Relaxed surfaces of PdSn8Sr15O32 (Pm)

Miller indices refer to the conventional cell with roughly a = 8.1 Å, b = 8.1 Å, c = 12.5 Å, beta = 90.0°. A slab's termination, or an adsorbate's site, needn't be the most stable one. Unless it was free, the lattice is the bulk crystal's, which may come from another functional.

A (001) slab (32 O, 1 Pd, 8 Sn and 15 Sr atoms), relaxed in r2SCAN with the first 16 atoms held:
56
Lattice="8.1278 0 0 0 8.1533 0 0 0 25.8205" pbc="T T F"
Sr 3.876 0 11.644
Sr 0.202 4.077 11.598
Sr 4.07 4.077 11.609
O 2.294 2.132 11.803
O 2.294 6.021 11.803
O 6.555 2.069 11.859
O 6.555 6.084 11.859
Pd 6.986 0 12.025
O 4.21 0 14.025
O 7.695 0 13.986
O 0.243 4.077 14.029
O 3.838 4.077 14.021
Sr 1.961 2.103 14.167
Sr 1.961 6.05 14.167
Sr 6.04 1.983 14.257
Sr 6.04 6.17 14.257
O 2.378 2.215 7.704
O 2.378 5.938 7.704
O 6.215 1.731 7.777
Sr 0.573 4.077 7.803
O 6.215 6.423 7.777
Sr 4.242 0 7.94
Sr 4.179 4.077 7.932
Sr 0.02 0 8.03
O 2.064 0 9.556
O 0.193 2.386 9.562
O 0.193 5.768 9.562
Sn 2.202 2.023 9.755
Sn 6.305 2.065 9.766
O 2.453 4.077 9.753
O 5.937 4.077 9.796
Sn 2.202 6.13 9.755
Sn 6.305 6.088 9.766
O 4.28 1.779 9.887
O 4.28 6.375 9.887
O 6.559 0 10.086
O 1.916 0 15.708
O 6.048 4.077 15.797
O 8.037 2.03 16.048
O 8.037 6.124 16.048
Sn 3.971 0 16.063
Sn 8.027 0 16.075
O 3.985 2.037 16.075
Sn 3.995 4.077 16.071
Sn 8.088 4.077 16.064
O 3.985 6.116 16.075
O 6.007 0 16.402
O 1.975 4.077 16.389
Sr 1.948 1.886 17.874
Sr 6.03 2.21 17.88
Sr 6.03 5.944 17.88
Sr 1.948 6.268 17.874
O 0.258 0 18.083
O 3.6 0 18.067
O 4.347 4.077 18.088
O 7.757 4.077 18.081

A (100) slab (64 O, 2 Pd, 16 Sn and 30 Sr atoms), relaxed in r2SCAN with the first 53 atoms held:
112
Lattice="8.1533 0 0 0 12.5762 0 0 0 31.443" pbc="T T F"
Sn 0 0.092 11.941
Sr 4.077 4.536 11.942
O 2.037 0.079 11.957
Sn 4.077 0.079 11.972
O 6.117 0.079 11.957
Sr 0 8.224 12.028
Sr 4.077 8.211 11.979
O 0 2.124 12.134
O 1.892 6.272 12.115
O 6.262 6.272 12.115
O 4.077 10.62 12.292
O 4.077 6.416 13.917
O 4.077 0.38 14.01
Sr 1.983 1.931 13.968
Sr 6.17 1.931 13.968
O 1.784 8.442 14.01
O 6.369 8.442 14.01
Sr 2.123 10.839 14.022
Sr 6.03 10.839 14.022
O 0 12.409 13.985
Sn 2.051 6.417 14.139
Sn 6.102 6.417 14.139
O 0 6.101 14.282
O 2.069 4.339 14.432
O 6.084 4.339 14.432
Pd 0 4.183 14.866
O 0 2.237 15.617
O 4.077 10.711 15.826
Sn 0 0.155 16
O 2.027 0.19 16.007
Sn 4.077 0.174 16.048
O 6.126 0.19 16.007
O 2.262 6.665 16.144
O 5.891 6.665 16.144
Sr 0 8.253 16.053
Sr 4.077 4.639 16.201
O 4.077 2.209 16.294
Sr 4.077 8.361 16.3
O 0 10.694 16.317
O 0 0.534 18.007
Sr 2.103 2.109 18.015
Sr 6.05 2.109 18.015
O 0 6.696 18.126
Sr 1.935 10.962 18.102
Sr 6.218 10.962 18.102
O 4.077 12.507 18.077
Sn 2.027 6.512 18.156
Sn 6.127 6.512 18.156
O 2.171 8.582 18.249
O 5.982 8.582 18.249
O 2.132 4.479 18.296
O 6.021 4.479 18.296
O 4.077 6.516 18.312
O 1.953 0.195 7.845
O 6.201 0.195 7.845
Sn 4.077 0.055 7.936
Sn 0 12.264 7.925
O 2.235 6.58 7.97
O 5.918 6.58 7.97
Sr 0 7.87 7.982
O 4.077 10.64 7.978
O 4.077 2.073 8.205
Sr 4.077 4.584 8.212
Sr 4.077 8.242 8.246
O 0 10.33 8.341
O 0 0.409 9.837
Sr 2.159 1.906 9.957
Sr 5.994 1.906 9.957
Sn 2.038 6.36 9.99
Sn 6.116 6.36 9.99
O 0 6.514 10.019
Sr 2.011 10.759 10.003
Sr 6.142 10.759 10.003
O 4.077 12.476 9.964
O 2.169 4.307 10.082
O 5.985 4.307 10.082
O 4.077 6.332 10.188
O 2.196 8.423 10.185
O 5.957 8.423 10.185
O 0 10.65 11.67
O 4.077 2.134 11.784
Sr 0 4.526 11.779
Sr 0 4.642 19.814
O 0 10.784 19.843
O 4.077 2.321 19.9
O 2.034 0.253 20.048
O 6.119 0.253 20.048
Sn 0 0.268 20.105
Sr 4.077 4.716 20.104
Sr 4.077 8.427 20.127
Sn 4.077 0.298 20.165
O 1.825 6.404 20.216
O 6.328 6.404 20.216
Sr 0 8.375 20.153
O 0 2.304 20.262
O 4.077 10.808 20.363
O 1.99 8.656 21.949
O 6.163 8.656 21.949
Sr 2.065 11.035 21.948
Sr 6.088 11.035 21.948
O 4.077 6.599 21.964
O 0 12.538 22.127
O 4.077 0.398 22.223
Sr 1.873 2.102 22.173
Sr 6.281 2.102 22.173
Sn 2.071 6.685 22.186
Sn 6.082 6.685 22.186
O 2.015 4.7 22.625
O 6.138 4.7 22.625
O 0 6.563 22.568
Pd 0 4.583 22.944
O 0 2.724 23.429

A (010) slab (64 O, 2 Pd, 16 Sn and 30 Sr atoms), relaxed in r2SCAN with the first 41 atoms held:
112
Lattice="8.1278 0 0 -0.2724 12.5733 0 0 0 29.8921" pbc="T T F"
O 5.95 4.264 13.561
Sr 1.967 1.833 13.712
O 4.008 6.393 13.668
O 3.989 0.008 13.813
Sn 1.925 6.284 13.803
Sn 6.035 6.291 13.828
O 6.283 8.375 13.846
Sr 5.767 10.773 13.76
O 7.768 12.557 13.804
Sr 6.014 1.868 13.9
O 2.063 4.216 13.948
O 2.021 8.319 13.909
Sr 1.689 10.682 13.88
O -0.083 6.087 14.039
Sn 4.004 0.008 15.853
Sn 8.081 0.001 15.853
O 1.976 0.288 15.853
O 4.279 2.05 15.853
O 7.815 2.035 15.853
Sr 0.11 4.395 15.853
Sr 3.914 4.451 15.853
O 2.082 6.283 15.853
O 5.813 6.288 15.853
Sr -0.07 8.114 15.853
Sr 3.798 8.124 15.853
O -0.03 10.545 15.853
O 3.566 10.537 15.853
O 5.775 12.325 15.853
O -0.083 6.087 17.668
Sr 6.014 1.868 17.807
O 2.063 4.216 17.759
O 2.021 8.319 17.798
Sr 1.689 10.682 17.827
O 3.989 0.008 17.893
Sn 1.925 6.284 17.903
Sn 6.035 6.291 17.879
O 6.283 8.375 17.861
Sr 5.767 10.773 17.947
O 7.768 12.557 17.903
Sr 1.967 1.833 17.995
O 4.008 6.393 18.038
O 2.022 6.256 7.591
O 5.919 6.352 7.642
O 2.002 0.025 7.746
O 5.799 12.566 7.731
Sn 4.034 -0.001 7.762
Sn 8.102 0.004 7.768
Sr 0.095 4.393 7.821
O 4.066 2.028 7.885
O 8.075 2.035 7.927
Sr 3.86 8.128 7.86
O 3.772 10.538 7.899
O 7.875 10.556 7.88
Sr 4.005 4.415 7.96
Sr -0.089 8.194 7.984
O 2.074 4.214 9.572
O -0.081 6.052 9.594
O 1.968 8.329 9.564
Sr 6.038 1.824 9.65
Sn 1.932 6.277 9.687
Sn 6.03 6.295 9.676
O 6.269 8.382 9.719
Sr 1.741 10.746 9.665
Sr 5.805 10.797 9.717
O 4.011 0.002 9.786
Sr 1.988 1.807 9.754
O 5.878 4.255 9.847
O 3.996 6.432 9.83
O 7.786 12.549 9.797
O 1.926 6.108 11.747
Sn 8.037 0.023 11.794
O 6.016 0.28 11.798
O 3.714 2.035 11.81
O 0.151 2.081 11.809
Sr 3.962 4.431 11.814
Sr 8.008 4.501 11.806
O 6.131 6.588 11.751
Sr 3.592 8.166 11.799
Pd 6.692 8.535 11.782
O 3.9 10.528 11.817
O 7.431 10.479 11.817
O 1.65 12.278 11.795
Sn 3.707 12.569 11.795
O 5.96 4.261 18.103
O 5.996 0.276 19.82
O 3.663 2.018 19.919
O 1.943 6.141 19.933
O 6.223 6.616 19.913
Pd 6.747 8.528 19.882
O 3.97 10.517 19.92
O 7.42 10.471 19.896
Sn 8.013 0 19.981
Sr -0.063 4.497 19.952
Sr 3.997 4.466 19.957
Sr 3.65 8.108 19.975
O 1.618 12.159 20.036
Sn 3.661 12.539 19.985
O 0.174 2.035 20.052
O 6.039 4.272 21.482
Sr 6.022 1.88 21.74
Sr 0.877 10.103 21.725
Sr 2.038 1.834 21.797
Sr 5.557 10.79 21.81
O 2.201 4.209 21.905
Sn 6.183 6.285 21.934
O 4.175 6.419 21.9
O 6.571 8.44 21.914
O 4.157 0.168 22.019
Sn 1.982 6.195 21.975
O 2.066 8.165 22.004
O 7.547 12.413 22.019
O -0.018 5.904 22.317

A (110) slab (64 O, 2 Pd, 16 Sn and 30 Sr atoms), relaxed in r2SCAN with the first 48 atoms held:
112
Lattice="11.5125 0 0 -0.1923 12.5748 0 0 0 26.9306" pbc="T T F"
O 8.381 2.07 11.839
O 2.666 2.082 11.881
Sr 8.318 8.208 11.87
Sn 2.854 0.045 12.038
Sn 8.579 0.04 12.007
Sr 0.011 1.914 11.982
Sr 5.793 1.879 11.981
Sr 5.477 10.728 12.038
Sr 11.25 10.819 12.043
Sr 8.573 4.484 12.068
Sn -0.025 6.335 12.116
Sn 5.698 6.328 12.084
Sr 2.838 8.158 12.146
O 8.554 10.584 12.143
O 11.239 4.307 12.213
Sr 2.965 4.437 12.216
O 2.866 10.588 12.212
O 5.693 4.258 12.252
O 0.163 8.416 12.31
O 5.691 8.361 12.257
O 1.543 6.112 13.387
O 1.374 0.007 13.456
O 7.148 0.031 13.456
O 4.282 0.31 13.475
O 10.018 0.32 13.454
O 7.265 6.416 13.465
O 4.357 6.304 13.642
O 10.131 6.631 13.665
Pd 10.514 8.555 14.078
O 11.014 10.508 14.611
O 8.712 4.268 14.732
O 5.405 10.541 14.758
Sr 2.682 10.686 14.824
Sr 8.442 10.776 14.842
Sn 5.714 0.009 14.906
Sn 11.445 0.02 14.882
O 2.994 4.216 14.942
Sr 5.651 4.452 14.911
Sr 11.414 4.498 14.919
Sr 5.569 8.126 14.885
Sr 2.759 1.832 15.004
Sr 8.516 1.868 14.979
Sn 2.794 6.284 14.978
Sn 8.582 6.291 15.012
O 2.937 8.319 15.003
O 5.908 2.047 15.133
O 0.125 2.061 15.106
O 8.744 8.372 15.231
O 7.458 0.076 8.01
O 1.756 0.201 8.029
O 10.337 6.307 8.063
O 4.533 6.713 8.114
Pd 4.704 8.646 8.569
O 2.555 4.406 9.018
O 5.191 10.6 8.979
O 11.092 10.665 9.003
Sn 0.106 0.087 9.124
Sn 5.832 0.064 9.113
O 8.317 4.372 9.113
Sr 11.235 8.253 9.132
Sr 8.407 10.759 9.144
Sr 2.613 10.897 9.15
Sr 8.565 1.949 9.224
Sr 2.861 1.998 9.241
Sr -0.054 4.507 9.187
Sr 5.773 4.599 9.22
Sn 8.708 6.356 9.207
O 2.808 8.419 9.213
O 5.58 2.112 9.275
O 11.29 2.091 9.292
Sn 2.917 6.342 9.265
O 8.673 8.371 9.314
O 9.887 0.026 10.369
O 4.139 0.057 10.359
O 1.171 6.496 10.365
O 7.054 6.266 10.528
O 1.088 12.431 10.748
O 6.794 12.374 10.727
O 4.05 6.15 10.88
O 9.885 6.369 10.873
O 6.893 6.307 16.096
O 3.881 12.53 16.09
O 9.636 12.558 16.073
O 1.209 6.085 16.18
O 1.077 12.311 16.387
O 6.872 12.423 16.475
O 4.104 6.241 16.591
O 9.781 6.084 16.666
Sr 0.05 1.836 17.735
Sr 5.827 1.845 17.729
O 2.564 1.872 17.728
O 8.397 1.909 17.8
O 5.507 4.254 17.823
Sr 2.871 4.386 17.784
Sn 5.847 6.257 17.819
Sr 2.857 8.122 17.781
O 5.444 8.247 17.847
Sr -0.109 10.534 17.769
Sr 5.682 10.648 17.829
Sn 2.849 12.487 17.803
Sn 8.631 12.502 17.811
Sn 0.1 6.242 17.851
Sr 8.647 8.113 17.867
O 2.45 10.534 17.909
O 8.234 10.542 17.898
O 11.24 4.242 17.99
Sr 8.693 4.354 18.053
O 11.103 8.147 18.146
O 4.536 12.549 18.834
O 10.341 12.493 18.802
O 1.82 6.248 18.867
O 7.489 6.245 18.917
